Relaxed structures from a DFT study of an ordered alloy with As on 1 of 8 Si sites in Si (Fd-3m); neutral Si7As cell of symmetry P-43m, in shear on (111) along [11-2]

They can include metastable forms, forms that only their symmetry keeps from distorting, and reference structures, such as a clean host or a free molecule. Many lattices were held, and may come from another functional.

The crystal with its guest (Si7As), relaxed in r2SCAN with the lattice free:
{"group": "P-43m", "cell": {"a": 5.456}, "sites": [["As", "1a", 0, 0, 0], ["Si", "3c", 0, 0.5, 0.5], ["Si", "4e", 0.2581, 0.2581, 0.2581]]}

The crystal with its guest (Si7As), relaxed in r2SCAN with its shear strain held at 1.4% and its other strains free:
{"group": "Cm", "cell": {"a": 7.765, "b": 7.726, "c": 5.415, "beta": 90.17}, "sites": [["As", "2a", 0.0003, 0, 0.9993], ["Si", "2a", 0.0002, 0.5, 0.9998], ["Si", "2a", 0.2416, 0.5, 0.7427], ["Si", "2a", 0.2582, 0, 0.7423], ["Si", "4b", 0.2501, 0.25, 0.4996], ["Si", "4b", 0.4997, 0.2421, 0.2583]]}

The crystal with its guest (Si7As), relaxed in r2SCAN with its shear strain held at 3.5% and its other strains free:
{"group": "Cm", "cell": {"a": 7.844, "b": 7.733, "c": 5.355, "beta": 90.3}, "sites": [["As", "2a", 0.0005, 0, 0.9977], ["Si", "2a", 0.0003, 0.5, 0.9993], ["Si", "2a", 0.2412, 0.5, 0.7441], ["Si", "2a", 0.2586, 0, 0.7434], ["Si", "4b", 0.2502, 0.2501, 0.4987], ["Si", "4b", 0.4995, 0.2425, 0.259]]}

The crystal with its guest (Si7As), relaxed in r2SCAN with its shear strain held at 7% and its other strains free:
{"group": "Cm", "cell": {"a": 7.982, "b": 7.736, "c": 5.255, "beta": 90.38}, "sites": [["As", "2a", 0.0006, 0, 0.9942], ["Si", "2a", 0.0003, 0.5, 0.9984], ["Si", "2a", 0.2407, 0.5, 0.7468], ["Si", "2a", 0.2591, 0, 0.7458], ["Si", "4b", 0.2502, 0.2501, 0.4971], ["Si", "4b", 0.4995, 0.2435, 0.2603]]}

The crystal with its guest (Si7As), relaxed in r2SCAN with its shear strain held at 10.5% and its other strains free:
{"group": "Cm", "cell": {"a": 8.119, "b": 7.745, "c": 5.155, "beta": 90.42}, "sites": [["As", "2a", 0.0004, 0, 0.9904], ["Si", "2a", 0.0003, 0.5, 0.9974], ["Si", "2a", 0.2401, 0.5, 0.7493], ["Si", "2a", 0.2597, 0, 0.7486], ["Si", "4b", 0.2502, 0.2501, 0.4957], ["Si", "4b", 0.4995, 0.2445, 0.2614]]}

The crystal with its guest (Si7As), relaxed in r2SCAN with its shear strain held at 14% and its other strains free:
{"group": "Cm", "cell": {"a": 8.258, "b": 7.741, "c": 5.057, "beta": 90.39}, "sites": [["As", "2a", 0.0002, 0, 0.9861], ["Si", "2a", 0.0003, 0.5, 0.996], ["Si", "2a", 0.2397, 0.5, 0.7524], ["Si", "2a", 0.2601, 0, 0.752], ["Si", "4b", 0.2502, 0.25, 0.4939], ["Si", "4b", 0.4996, 0.2455, 0.2628]]}

The crystal with its guest (Si7As), relaxed in r2SCAN with its shear strain held at 17.5% and its other strains free:
{"group": "Cm", "cell": {"a": 8.392, "b": 7.739, "c": 4.958, "beta": 90.41}, "sites": [["As", "2a", 0.0002, 0, 0.9822], ["Si", "2a", 0.0003, 0.5, 0.9943], ["Si", "2a", 0.2397, 0.5, 0.7552], ["Si", "2a", 0.2601, 0, 0.7551], ["Si", "4b", 0.2502, 0.25, 0.4922], ["Si", "4b", 0.4997, 0.2465, 0.2645]]}

The crystal with its guest (Si7As), relaxed in r2SCAN with its shear strain held at 21% and its other strains free:
{"group": "Cm", "cell": {"a": 8.524, "b": 7.738, "c": 4.858, "beta": 90.38}, "sites": [["As", "2a", 0.0001, 0, 0.9782], ["Si", "2a", 0.0003, 0.5, 0.993], ["Si", "2a", 0.2397, 0.5, 0.7581], ["Si", "2a", 0.2602, 0, 0.7578], ["Si", "4b", 0.2501, 0.25, 0.4899], ["Si", "4b", 0.4998, 0.2474, 0.2665]]}

The crystal with its guest (Si7As), relaxed in r2SCAN with its shear strain held at 24.5% and its other strains free:
{"group": "Cm", "cell": {"a": 8.647, "b": 7.749, "c": 4.752, "beta": 90.34}, "sites": [["As", "2a", 0, 0, 0.9749], ["Si", "2a", 0.0002, 0.5, 0.9917], ["Si", "2a", 0.2398, 0.5, 0.7603], ["Si", "2a", 0.2601, 0, 0.7601], ["Si", "4b", 0.2501, 0.25, 0.4877], ["Si", "4b", 0.4998, 0.248, 0.2688]]}

The crystal with its guest (Si7As), relaxed in r2SCAN with its shear strain held at 28% and its other strains free:
{"group": "Cm", "cell": {"a": 8.765, "b": 7.769, "c": 4.644, "beta": 90.23}, "sites": [["As", "2a", 0.5, 0.5, 0.9723], ["Si", "2a", 0.0002, 0.5, 0.9904], ["Si", "2a", 0.2399, 0.5, 0.762], ["Si", "2a", 0.26, 0, 0.7618], ["Si", "4b", 0.2501, 0.25, 0.4854], ["Si", "4b", 0.4999, 0.2483, 0.2714]]}

The crystal with its guest (Si7As), relaxed in r2SCAN with its shear strain held at 31.5% and its other strains free:
{"group": "Cm", "cell": {"a": 8.881, "b": 7.794, "c": 4.534, "beta": 90.1}, "sites": [["As", "2a", 0.5, 0.5, 0.97], ["Si", "2a", 0.0001, 0.5, 0.989], ["Si", "2a", 0.24, 0.5, 0.7634], ["Si", "2a", 0.2599, 0, 0.7634], ["Si", "4b", 0.25, 0.25, 0.4829], ["Si", "4b", 0.5, 0.2484, 0.2742]]}

The crystal with its guest (Si7As), relaxed in r2SCAN with its shear strain held at 35% and its other strains free:
{"group": "Cm", "cell": {"a": 8.998, "b": 7.82, "c": 4.426, "beta": 90.1}, "sites": [["As", "2a", 0, 0, 0.9676], ["Si", "2a", 0.0001, 0.5, 0.9868], ["Si", "2a", 0.2402, 0.5, 0.7653], ["Si", "2a", 0.2598, 0, 0.7651], ["Si", "4b", 0.25, 0.25, 0.4803], ["Si", "4b", 0.4999, 0.2484, 0.2772]]}

The crystal with its guest (Si7As), relaxed in r2SCAN with its shear strain held at 38.5% and its other strains free:
{"group": "Cm", "cell": {"a": 9.115, "b": 7.834, "c": 4.319, "beta": 90.33}, "sites": [["As", "2a", 0.0001, 0, 0.9642], ["Si", "2a", 0.0003, 0.5, 0.9827], ["Si", "2a", 0.2405, 0.5, 0.7686], ["Si", "2a", 0.2594, 0, 0.7683], ["Si", "4b", 0.2501, 0.2501, 0.4778], ["Si", "4b", 0.4998, 0.2482, 0.2803]]}

The crystal with its guest (Si7As), relaxed in r2SCAN with its shear strain held at 42% and its other strains free:
{"group": "Cm", "cell": {"a": 9.233, "b": 7.846, "c": 4.212, "beta": 90.57}, "sites": [["As", "2a", 0.0001, 0, 0.9604], ["Si", "2a", 0.0005, 0.5, 0.9776], ["Si", "2a", 0.2409, 0.5, 0.7726], ["Si", "2a", 0.2589, 0, 0.7724], ["Si", "4b", 0.2501, 0.2501, 0.475], ["Si", "4b", 0.4997, 0.2481, 0.2835]]}

The crystal with its guest (Si7As), relaxed in r2SCAN with its shear strain held at 49% and its other strains free:
{"group": "Cm", "cell": {"a": 9.418, "b": 7.953, "c": 3.967, "beta": 91.18}, "sites": [["As", "2a", 0.4996, 0.5, 0.955], ["Si", "2a", 0.0015, 0.5, 0.9691], ["Si", "2a", 0.2418, 0.5, 0.7769], ["Si", "2a", 0.2582, 0, 0.7798], ["Si", "4b", 0.2502, 0.2496, 0.4682], ["Si", "4b", 0.4993, 0.2475, 0.2913]]}

The crystal with its guest (Si7As), relaxed in r2SCAN with its shear strain held at 52.5% and its other strains free:
{"group": "Cm", "cell": {"a": 9.632, "b": 7.624, "c": 3.933, "beta": 91.05}, "sites": [["As", "2a", 0.4692, 0.5, 0.9139], ["Si", "2a", 0.0239, 0.5, 0.9886], ["Si", "2a", 0.2341, 0.5, 0.6873], ["Si", "2a", 0.2777, 0, 0.8934], ["Si", "4b", 0.2485, 0.2134, 0.4538], ["Si", "4b", 0.4991, 0.2595, 0.3046]]}

The crystal with its guest (Si7As), relaxed in r2SCAN with its shear strain held at 45.5% and its other strains free:
{"group": "Cm", "cell": {"a": 9.324, "b": 7.9, "c": 4.089, "beta": 90.84}, "sites": [["As", "2a", 0, 0, 0.9571], ["Si", "2a", 0.0007, 0.5, 0.9742], ["Si", "2a", 0.2412, 0.5, 0.7753], ["Si", "2a", 0.2586, 0, 0.7755], ["Si", "4b", 0.2501, 0.25, 0.4718], ["Si", "4b", 0.4996, 0.248, 0.2872]]}

The crystal with its guest (Si7As), relaxed in PBEsol with the lattice free:
{"group": "P-43m", "cell": {"a": 5.45}, "sites": [["As", "1a", 0, 0, 0], ["Si", "3c", 0, 0.5, 0.5], ["Si", "4e", 0.2578, 0.2578, 0.2578]]}

The crystal with its guest (Si7As), relaxed in PBEsol with its shear strain held at 1.4% and its other strains free:
{"group": "Cm", "cell": {"a": 7.756, "b": 7.72, "c": 5.408, "beta": 90.14}, "sites": [["As", "2a", 0.0002, 0, 0.9993], ["Si", "2a", 0.0001, 0.5, 0.9998], ["Si", "2a", 0.2419, 0.5, 0.7429], ["Si", "2a", 0.2579, 0, 0.7426], ["Si", "4b", 0.2501, 0.25, 0.4996], ["Si", "4b", 0.4998, 0.2424, 0.2581]]}

The crystal with its guest (Si7As), relaxed in PBEsol with its shear strain held at 3.5% and its other strains free:
{"group": "Cm", "cell": {"a": 7.836, "b": 7.723, "c": 5.348, "beta": 90.28}, "sites": [["As", "2a", 0.0004, 0, 0.9976], ["Si", "2a", 0.0003, 0.5, 0.9993], ["Si", "2a", 0.2416, 0.5, 0.7444], ["Si", "2a", 0.2582, 0, 0.7438], ["Si", "4b", 0.2502, 0.2501, 0.4986], ["Si", "4b", 0.4996, 0.2428, 0.2589]]}

The crystal with its guest (Si7As), relaxed in PBEsol with its shear strain held at 7% and its other strains free:
{"group": "Cm", "cell": {"a": 7.975, "b": 7.721, "c": 5.25, "beta": 90.36}, "sites": [["As", "2a", 0.0005, 0, 0.994], ["Si", "2a", 0.0003, 0.5, 0.9982], ["Si", "2a", 0.2411, 0.5, 0.747], ["Si", "2a", 0.2586, 0, 0.7463], ["Si", "4b", 0.2502, 0.2501, 0.4967], ["Si", "4b", 0.4995, 0.2437, 0.2605]]}

The crystal with its guest (Si7As), relaxed in PBEsol with its shear strain held at 10.5% and its other strains free:
{"group": "Cm", "cell": {"a": 8.108, "b": 7.731, "c": 5.148, "beta": 90.42}, "sites": [["As", "2a", 0.0005, 0, 0.9907], ["Si", "2a", 0.0004, 0.5, 0.9971], ["Si", "2a", 0.2407, 0.5, 0.7493], ["Si", "2a", 0.2589, 0, 0.7487], ["Si", "4b", 0.2503, 0.2501, 0.4951], ["Si", "4b", 0.4995, 0.2444, 0.2619]]}

The crystal with its guest (Si7As), relaxed in PBEsol with its shear strain held at 14% and its other strains free:
{"group": "Cm", "cell": {"a": 8.245, "b": 7.731, "c": 5.048, "beta": 90.37}, "sites": [["As", "2a", 0.0003, 0, 0.9865], ["Si", "2a", 0.0003, 0.5, 0.9955], ["Si", "2a", 0.2403, 0.5, 0.7524], ["Si", "2a", 0.2594, 0, 0.7521], ["Si", "4b", 0.2502, 0.25, 0.4932], ["Si", "4b", 0.4996, 0.2453, 0.2635]]}

The crystal with its guest (Si7As), relaxed in PBEsol with its shear strain held at 17.5% and its other strains free:
{"group": "Cm", "cell": {"a": 8.38, "b": 7.725, "c": 4.949, "beta": 90.34}, "sites": [["As", "2a", 0.0002, 0, 0.9823], ["Si", "2a", 0.0003, 0.5, 0.9938], ["Si", "2a", 0.2403, 0.5, 0.7554], ["Si", "2a", 0.2594, 0, 0.7553], ["Si", "4b", 0.2502, 0.25, 0.4911], ["Si", "4b", 0.4997, 0.2462, 0.2655]]}

The crystal with its guest (Si7As), relaxed in PBEsol with its shear strain held at 21% and its other strains free:
{"group": "Cm", "cell": {"a": 8.509, "b": 7.72, "c": 4.847, "beta": 90.31}, "sites": [["As", "2a", 0.0001, 0, 0.9775], ["Si", "2a", 0.0003, 0.5, 0.9927], ["Si", "2a", 0.2401, 0.5, 0.7585], ["Si", "2a", 0.2597, 0, 0.7584], ["Si", "4b", 0.2501, 0.25, 0.4885], ["Si", "4b", 0.4998, 0.2473, 0.2679]]}

The crystal with its guest (Si7As), relaxed in PBEsol with its shear strain held at 24.5% and its other strains free:
{"group": "Cm", "cell": {"a": 8.633, "b": 7.719, "c": 4.743, "beta": 90.26}, "sites": [["As", "2a", 0.0001, 0, 0.9726], ["Si", "2a", 0.0002, 0.5, 0.9921], ["Si", "2a", 0.2399, 0.5, 0.7612], ["Si", "2a", 0.26, 0, 0.7612], ["Si", "4b", 0.2501, 0.25, 0.4858], ["Si", "4b", 0.4998, 0.2484, 0.2706]]}

The crystal with its guest (Si7As), relaxed in PBEsol with its shear strain held at 28% and its other strains free:
{"group": "Cm", "cell": {"a": 8.746, "b": 7.739, "c": 4.631, "beta": 90.19}, "sites": [["As", "2a", 0, 0, 0.9697], ["Si", "2a", 0.0002, 0.5, 0.9911], ["Si", "2a", 0.24, 0.5, 0.763], ["Si", "2a", 0.2599, 0, 0.763], ["Si", "4b", 0.2501, 0.25, 0.483], ["Si", "4b", 0.4999, 0.2487, 0.2736]]}

The crystal with its guest (Si7As), relaxed in PBEsol with its shear strain held at 31.5% and its other strains free:
{"group": "Cm", "cell": {"a": 8.858, "b": 7.763, "c": 4.52, "beta": 90.07}, "sites": [["As", "2a", 0, 0, 0.9678], ["Si", "2a", 0.0001, 0.5, 0.9884], ["Si", "2a", 0.2405, 0.5, 0.7649], ["Si", "2a", 0.2595, 0, 0.765], ["Si", "4b", 0.25, 0.25, 0.4802], ["Si", "4b", 0.5, 0.2485, 0.2768]]}

The crystal with its guest (Si7As), relaxed in PBEsol with its shear strain held at 38.5% and its other strains free:
{"group": "Cm", "cell": {"a": 9.085, "b": 7.775, "c": 4.301, "beta": 90.24}, "sites": [["As", "2a", 0.0001, 0, 0.9639], ["Si", "2a", 0.0002, 0.5, 0.9758], ["Si", "2a", 0.2423, 0.5, 0.7724], ["Si", "2a", 0.2576, 0, 0.7725], ["Si", "4b", 0.2501, 0.25, 0.4737], ["Si", "4b", 0.4998, 0.247, 0.284]]}

The crystal with its guest (Si7As), relaxed in PBEsol with its shear strain held at 36.75% and its other strains free:
{"group": "Cm", "cell": {"a": 9.029, "b": 7.775, "c": 4.356, "beta": 90.16}, "sites": [["As", "2a", 0.0001, 0, 0.9649], ["Si", "2a", 0.0001, 0.5, 0.9795], ["Si", "2a", 0.2418, 0.5, 0.7702], ["Si", "2a", 0.2581, 0, 0.7702], ["Si", "4b", 0.2501, 0.25, 0.4755], ["Si", "4b", 0.4999, 0.2474, 0.2821]]}

The crystal with its guest (Si7As), relaxed in PBEsol with its shear strain held at 35% and its other strains free:
{"group": "Cm", "cell": {"a": 8.97, "b": 7.777, "c": 4.409, "beta": 90.07}, "sites": [["As", "2a", 0.0001, 0, 0.9661], ["Si", "2a", 0, 0.5, 0.983], ["Si", "2a", 0.2414, 0.5, 0.7683], ["Si", "2a", 0.2587, 0, 0.7678], ["Si", "4b", 0.25, 0.2501, 0.4771], ["Si", "4b", 0.4999, 0.2478, 0.2803]]}

The crystal with its guest (Si7As), relaxed in PBEsol with its shear strain held at 33.92% and its other strains free:
{"group": "Cm", "cell": {"a": 8.935, "b": 7.776, "c": 4.442, "beta": 90.03}, "sites": [["As", "2a", 0.0001, 0, 0.9666], ["Si", "2a", 0.241, 0.5, 0.7673], ["Si", "2a", 0.259, 0, 0.7663], ["Si", "2a", 0.4999, 0, 0.9852], ["Si", "4b", 0.25, 0.2502, 0.4781], ["Si", "4b", 0.5, 0.2481, 0.2791]]}

The crystal with its guest (Si7As), relaxed in RPBE with the lattice free:
{"group": "P-43m", "cell": {"a": 5.522}, "sites": [["As", "1a", 0, 0, 0], ["Si", "3c", 0, 0.5, 0.5], ["Si", "4e", 0.2587, 0.2587, 0.2587]]}

The crystal with its guest (Si7As), relaxed in RPBE with its shear strain held at 1.4% and its other strains free:
{"group": "Cm", "cell": {"a": 7.858, "b": 7.824, "c": 5.479, "beta": 90.14}, "sites": [["As", "2a", 0.0002, 0, 0.9994], ["Si", "2a", 0.0001, 0.5, 0.9999], ["Si", "2a", 0.241, 0.5, 0.742], ["Si", "2a", 0.259, 0, 0.7416], ["Si", "4b", 0.2501, 0.25, 0.4997], ["Si", "4b", 0.4998, 0.2415, 0.2589]]}

The crystal with its guest (Si7As), relaxed in RPBE with its shear strain held at 3.5% and its other strains free:
{"group": "Cm", "cell": {"a": 7.937, "b": 7.832, "c": 5.419, "beta": 90.31}, "sites": [["As", "2a", 0.0004, 0, 0.9979], ["Si", "2a", 0.0003, 0.5, 0.9994], ["Si", "2a", 0.2405, 0.5, 0.7433], ["Si", "2a", 0.2593, 0, 0.7427], ["Si", "4b", 0.2502, 0.2501, 0.4989], ["Si", "4b", 0.4996, 0.2418, 0.2595]]}

The crystal with its guest (Si7As), relaxed in RPBE with its shear strain held at 7% and its other strains free:
{"group": "Cm", "cell": {"a": 8.079, "b": 7.834, "c": 5.319, "beta": 90.39}, "sites": [["As", "2a", 0.0005, 0, 0.9944], ["Si", "2a", 0.0003, 0.5, 0.9984], ["Si", "2a", 0.24, 0.5, 0.746], ["Si", "2a", 0.2599, 0, 0.7451], ["Si", "4b", 0.2502, 0.2501, 0.4973], ["Si", "4b", 0.4995, 0.2427, 0.2608]]}

The crystal with its guest (Si7As), relaxed in RPBE with its shear strain held at 10.5% and its other strains free:
{"group": "Cm", "cell": {"a": 8.218, "b": 7.836, "c": 5.219, "beta": 90.44}, "sites": [["As", "2a", 0.0004, 0, 0.9908], ["Si", "2a", 0.0003, 0.5, 0.9972], ["Si", "2a", 0.2396, 0.5, 0.7487], ["Si", "2a", 0.2603, 0, 0.7479], ["Si", "4b", 0.2502, 0.2501, 0.4957], ["Si", "4b", 0.4995, 0.2437, 0.262]]}

The crystal with its guest (Si7As), relaxed in RPBE with its shear strain held at 14% and its other strains free:
{"group": "Cm", "cell": {"a": 8.359, "b": 7.826, "c": 5.12, "beta": 90.44}, "sites": [["As", "2a", 0.0003, 0, 0.9864], ["Si", "2a", 0.0003, 0.5, 0.9956], ["Si", "2a", 0.2392, 0.5, 0.7518], ["Si", "2a", 0.2606, 0, 0.7513], ["Si", "4b", 0.2502, 0.25, 0.4939], ["Si", "4b", 0.4996, 0.2448, 0.2635]]}

The crystal with its guest (Si7As), relaxed in RPBE with its shear strain held at 17.5% and its other strains free:
{"group": "Cm", "cell": {"a": 8.492, "b": 7.824, "c": 5.018, "beta": 90.43}, "sites": [["As", "2a", 0.0002, 0, 0.9824], ["Si", "2a", 0.0003, 0.5, 0.9942], ["Si", "2a", 0.2392, 0.5, 0.7546], ["Si", "2a", 0.2607, 0, 0.7542], ["Si", "4b", 0.2502, 0.25, 0.4919], ["Si", "4b", 0.4997, 0.2459, 0.2653]]}

The crystal with its guest (Si7As), relaxed in RPBE with its shear strain held at 21% and its other strains free:
{"group": "Cm", "cell": {"a": 8.622, "b": 7.827, "c": 4.913, "beta": 90.38}, "sites": [["As", "2a", 0.0001, 0, 0.9786], ["Si", "2a", 0.0003, 0.5, 0.9931], ["Si", "2a", 0.2391, 0.5, 0.7572], ["Si", "2a", 0.2608, 0, 0.7569], ["Si", "4b", 0.2501, 0.25, 0.4897], ["Si", "4b", 0.4997, 0.2468, 0.2674]]}

The crystal with its guest (Si7As), relaxed in RPBE with its shear strain held at 24.5% and its other strains free:
{"group": "Cm", "cell": {"a": 8.745, "b": 7.836, "c": 4.805, "beta": 90.33}, "sites": [["As", "2a", 0.0001, 0, 0.9751], ["Si", "2a", 0.0002, 0.5, 0.9919], ["Si", "2a", 0.2393, 0.5, 0.7594], ["Si", "2a", 0.2606, 0, 0.7593], ["Si", "4b", 0.2501, 0.25, 0.4875], ["Si", "4b", 0.4998, 0.2474, 0.2697]]}

The crystal with its guest (Si7As), relaxed in RPBE with its shear strain held at 28% and its other strains free:
{"group": "Cm", "cell": {"a": 8.862, "b": 7.856, "c": 4.693, "beta": 90.23}, "sites": [["As", "2a", 0, 0, 0.9723], ["Si", "2a", 0.0002, 0.5, 0.9908], ["Si", "2a", 0.2394, 0.5, 0.761], ["Si", "2a", 0.2606, 0, 0.7609], ["Si", "4b", 0.25, 0.25, 0.485], ["Si", "4b", 0.4999, 0.2477, 0.2725]]}

The crystal with its guest (Si7As), relaxed in RPBE with its shear strain held at 31.5% and its other strains free:
{"group": "Cm", "cell": {"a": 8.977, "b": 7.877, "c": 4.581, "beta": 90.09}, "sites": [["As", "2a", 0.5, 0.5, 0.9697], ["Si", "2a", 0.0001, 0.5, 0.9895], ["Si", "2a", 0.2394, 0.5, 0.7626], ["Si", "2a", 0.2606, 0, 0.7626], ["Si", "4b", 0.25, 0.25, 0.4822], ["Si", "4b", 0.5, 0.248, 0.2756]]}

The crystal with its guest (Si7As), relaxed in RPBE with its shear strain held at 38.5% and its other strains free:
{"group": "Cm", "cell": {"a": 9.21, "b": 7.903, "c": 4.361, "beta": 90.31}, "sites": [["As", "2a", 0.0001, 0, 0.9625], ["Si", "2a", 0.0003, 0.5, 0.9818], ["Si", "2a", 0.2401, 0.5, 0.7693], ["Si", "2a", 0.2598, 0, 0.7689], ["Si", "4b", 0.2501, 0.2501, 0.477], ["Si", "4b", 0.4998, 0.2478, 0.2818]]}

The crystal with its guest (Si7As), relaxed in RPBE with its shear strain held at 42% and its other strains free:
{"group": "Cm", "cell": {"a": 9.318, "b": 7.919, "c": 4.246, "beta": 90.54}, "sites": [["As", "2a", 0.0001, 0, 0.9592], ["Si", "2a", 0.0005, 0.5, 0.9766], ["Si", "2a", 0.2406, 0.5, 0.773], ["Si", "2a", 0.2593, 0, 0.7731], ["Si", "4b", 0.2501, 0.25, 0.4735], ["Si", "4b", 0.4997, 0.2475, 0.2856]]}

The crystal with its guest (Si7As), relaxed in RPBE with its shear strain held at 35% and its other strains free:
{"group": "Cm", "cell": {"a": 9.093, "b": 7.895, "c": 4.47, "beta": 90.09}, "sites": [["As", "2a", 0.0001, 0, 0.9663], ["Si", "2a", 0, 0.5, 0.9863], ["Si", "2a", 0.2397, 0.5, 0.7658], ["Si", "2a", 0.2603, 0, 0.7651], ["Si", "4b", 0.25, 0.2501, 0.4798], ["Si", "4b", 0.4999, 0.248, 0.2785]]}
